Relaxed structures: I-42d CuPN2(101) on Fm-3m KBr(100)

2 cells of CuPN2(101) on 2 of KBr(100), with [010] along [011]; the film is strained by +4.4% and +4.0% in the plane and −2.7% along its normal. The learned potential PET-MAD placed the film on the substrate, for up to three pairs of terminations. DFT then relaxed up to 6 Å on each side of the interface, with the rest of the substrate held and the rest of the film rigid, and the same atoms of each slab alone.

The interface (12 Br, 20 Cu, 12 K, 40 N and 20 P atoms), relaxed in r2SCAN+rVV10:
104
Lattice="4.6282 0 0 0 9.2563 0 0 0 51.2" pbc="T T F"
K 2.315 2.314 6.892
Br 0 4.626 6.876
K 2.315 6.942 6.892
Br 0 9.254 6.876
K 0.012 0.008 10.146
K 0.012 4.636 10.146
Br 2.309 2.313 10.157
Br 2.309 6.941 10.157
Br 0 0 13.427
K 2.314 2.314 13.427
Br 0 4.628 13.427
K 2.314 6.942 13.427
K 0 0 16.7
Br 2.314 2.314 16.7
K 0 4.628 16.7
Br 2.314 6.942 16.7
Br 4.625 0.017 19.899
K 2.314 6.896 19.923
K 2.314 2.39 20.019
Br 4.627 4.639 20.022
K 0.01 0.024 23.036
Br 2.233 6.845 23.183
Br 2.255 2.327 23.437
K 4.619 4.664 24.413
Cu 2.449 7.984 25.254
Cu 3.076 1.476 25.63
N 3.976 9.038 25.607
N 3.625 2.996 26.805
N 1.312 7.65 26.844
P 2.394 4.163 26.9
P 0.107 8.802 26.986
N 3.138 5.613 27.443
N 0.839 0.991 27.472
P 0.117 2.424 27.876
P 2.435 7.048 27.884
N 1.268 3.636 28.149
N 3.619 8.242 28.165
Cu 2.442 0.681 28.695
Cu 0.08 5.265 28.713
N 3.925 2.106 29.313
N 1.622 6.729 29.312
Cu 2.409 3.475 29.837
Cu 0.115 8.126 29.842
N 3.557 5.207 30.539
N 1.239 0.581 30.551
P 0.078 1.779 30.725
P 2.392 6.413 30.722
N 0.799 3.231 31.18
N 3.113 7.859 31.18
P 2.399 0.053 31.627
P 0.085 4.681 31.627
N 3.55 1.264 31.811
N 1.236 5.892 31.811
Cu 2.423 2.96 32.536
Cu 0.108 7.589 32.536
N 3.946 4.394 33.055
N 1.632 9.022 33.055
Cu 0.109 1.214 33.574
Cu 2.423 5.843 33.574
N 1.235 2.897 34.299
N 3.549 7.525 34.299
P 0.086 4.109 34.484
P 2.4 8.738 34.484
N 3.113 0.935 34.924
N 0.799 5.563 34.924
P 2.399 2.385 35.372
P 0.085 7.013 35.372
N 3.55 3.597 35.555
N 1.236 8.225 35.555
Cu 0.108 0.665 36.281
Cu 2.423 5.293 36.281
N 1.632 2.098 36.8
N 3.946 6.727 36.8
Cu 0.109 3.547 37.319
Cu 2.423 8.175 37.319
N 3.549 0.601 38.044
N 1.235 5.23 38.044
P 2.4 1.814 38.229
P 0.086 6.442 38.229
N 3.113 3.268 38.669
N 0.799 7.896 38.669
P 0.076 0.084 39.133
P 2.391 4.713 39.131
N 1.239 1.288 39.316
N 3.554 5.918 39.306
Cu 0.082 3.01 40.012
Cu 2.42 7.612 40.006
N 1.619 4.384 40.534
N 3.914 8.998 40.526
Cu 2.412 1.165 41.147
Cu 0.129 5.818 41.06
N 3.568 2.796 41.693
N 1.276 7.472 41.684
P 2.439 4.009 41.969
P 0.094 8.674 41.966
N 0.809 0.847 42.379
N 3.209 5.45 42.394
P 0.103 2.282 42.939
P 2.394 6.917 42.895
N 1.268 3.498 42.995
N 3.551 8.127 43
Cu 0.376 5.211 43.532
N 1.687 6.548 44.268
Cu 0.133 7.522 44.354

The strained slab of I-42d CuPN2(101) alone (20 Cu, 40 N and 20 P atoms), relaxed in r2SCAN+rVV10:
80
Lattice="4.6282 0 0 0 9.2563 0 0 0 32" pbc="T T F"
Cu 2.357 8.125 6.52
N 3.908 9.136 6.596
Cu 2.574 1.173 7.338
N 1.133 7.58 7.911
N 3.465 2.912 7.995
P 4.593 8.772 7.973
N 2.958 5.654 8.383
N 0.818 0.983 8.482
P 2.634 4.117 8.71
P 2.303 7.091 8.946
P 0.063 2.344 8.964
N 1.104 3.679 9.142
N 3.516 8.225 9.229
Cu 4.578 5.249 9.836
Cu 2.37 0.593 9.887
N 3.925 2.043 10.416
N 1.565 6.689 10.398
Cu 2.445 3.539 10.918
Cu 0.084 8.105 10.922
N 1.224 0.559 11.645
N 3.52 5.197 11.646
P 0.064 1.743 11.836
P 2.348 6.417 11.817
N 0.777 3.208 12.276
N 3.091 7.836 12.276
P 2.378 0.03 12.724
P 0.064 4.658 12.724
N 3.529 1.241 12.907
N 1.214 5.869 12.907
Cu 2.401 2.937 13.633
Cu 0.087 7.566 13.633
N 3.925 4.371 14.152
N 1.611 8.999 14.152
Cu 0.088 1.191 14.671
Cu 2.402 5.819 14.671
N 1.214 2.874 15.396
N 3.528 7.502 15.396
P 0.065 4.086 15.581
P 2.379 8.714 15.581
N 3.091 0.912 16.021
N 0.777 5.54 16.021
P 2.378 2.362 16.469
P 0.064 6.99 16.469
N 3.529 3.574 16.652
N 1.214 8.202 16.652
Cu 0.087 0.642 17.378
Cu 2.401 5.27 17.378
N 1.611 2.075 17.897
N 3.925 6.704 17.897
Cu 0.088 3.524 18.416
Cu 2.402 8.152 18.416
N 3.528 0.578 19.141
N 1.214 5.207 19.141
P 2.379 1.79 19.325
P 0.065 6.419 19.325
N 3.091 3.244 19.766
N 0.777 7.872 19.766
P 0.054 0.06 20.23
P 2.37 4.69 20.228
N 1.218 1.265 20.413
N 3.533 5.895 20.402
Cu 0.061 2.986 21.109
Cu 2.399 7.588 21.102
N 1.598 4.361 21.631
N 3.893 8.975 21.623
Cu 2.39 1.142 22.244
Cu 0.107 5.795 22.156
N 3.547 2.773 22.79
N 1.255 7.449 22.781
P 2.418 3.986 23.066
P 0.073 8.651 23.063
N 0.787 0.824 23.476
N 3.188 5.426 23.491
P 0.082 2.259 24.036
P 2.372 6.894 23.992
N 1.246 3.475 24.092
N 3.53 8.104 24.096
Cu 0.354 5.188 24.629
N 1.665 6.524 25.365
Cu 0.112 7.499 25.451
